Relaxed point defects in Nb9VO25 (I-4)

Each is one defect in a periodic cell, named by the atoms that it adds and removes. Nearby atoms may have rearranged, and its site needn't be the most stable one. Unless it was free, the lattice is the bulk crystal's, which may come from another functional.

One interstitial Li atom (LiNb18O50V2, net moment 0.2 μB), relaxed in r2SCAN with the lattice free:
71
Lattice="-0.0008 0.0028 7.6683 7.8787 -7.8973 1.9133 15.7773 0.0284 19.1692" pbc="T T T"
O 5.112 -4.452 1.912
Nb 7.894 -7.86 2.045
O 7.92 -7.842 3.85
Nb 3.448 -1.683 3.808
O 1.841 -0.805 3.816
O 5.124 -4.466 5.75
Nb 6.04 -2.746 5.693
O 3.969 -1.783 5.733
O 8.693 -6.058 5.797
O 5.574 -2.488 7.647
Nb 3.446 -1.673 7.642
O 1.831 -0.814 7.658
O 12.295 -7.697 9.544
O 8.704 -6.047 9.521
Nb 9.518 -4.409 9.527
Nb 6.043 -2.734 9.529
O 11.305 -5.087 9.621
O 7.704 -3.461 9.556
O 3.979 -1.751 9.564
O 6.753 -0.854 9.607
O 8.787 -1.137 11.431
O 13.227 -5.562 11.47
Li 11.534 -4.614 11.471
O 9.696 -3.957 11.474
O 5.565 -2.484 11.482
Nb 10.671 -1.795 11.514
V 15.79 -7.881 12.427
O 14.91 -6.719 13.341
O 11.302 -5.096 13.304
O 12.303 -7.7 13.444
Nb 13.038 -6.072 13.444
Nb 9.502 -4.434 13.421
O 14.027 -3.956 13.384
O 7.706 -3.457 13.355
O 10.407 -2.297 13.39
O 6.752 -0.856 13.437
V 7.911 0.002 14.354
O 13.249 -5.543 15.311
O 15.974 -4.417 15.285
O 9.681 -3.923 15.303
Nb 14.12 -3.435 15.311
O 12.372 -2.774 15.289
Nb 10.677 -1.805 15.341
O 8.771 -1.155 15.267
O 11.388 -0.163 15.343
O 16.944 -7.018 15.36
O 14.912 -6.728 17.185
Nb 13.047 -6.073 17.226
O 18.116 -5.366 17.23
O 14.036 -3.938 17.225
O 10.401 -2.307 17.224
O 19.709 -6.089 19.15
Nb 17.641 -5.117 19.112
O 15.979 -4.395 19.121
O 12.335 -2.867 19.125
O 16.935 -7.002 19.181
Nb 14.18 -3.42 19.152
O 14.939 -1.777 19.198
O 11.433 -0.179 19.17
O 21.856 -7.023 21.065
Nb 20.23 -6.173 21.06
O 18.115 -5.383 21.065
Nb 17.622 -5.122 22.947
O 19.72 -6.094 22.984
O 18.561 -3.397 22.988
O 14.979 -1.81 22.966
Nb 15.778 0 23.137
O 21.845 -7.054 24.906
Nb 20.231 -6.189 24.892
O 15.784 -0.013 24.94
O 18.564 -3.396 26.846
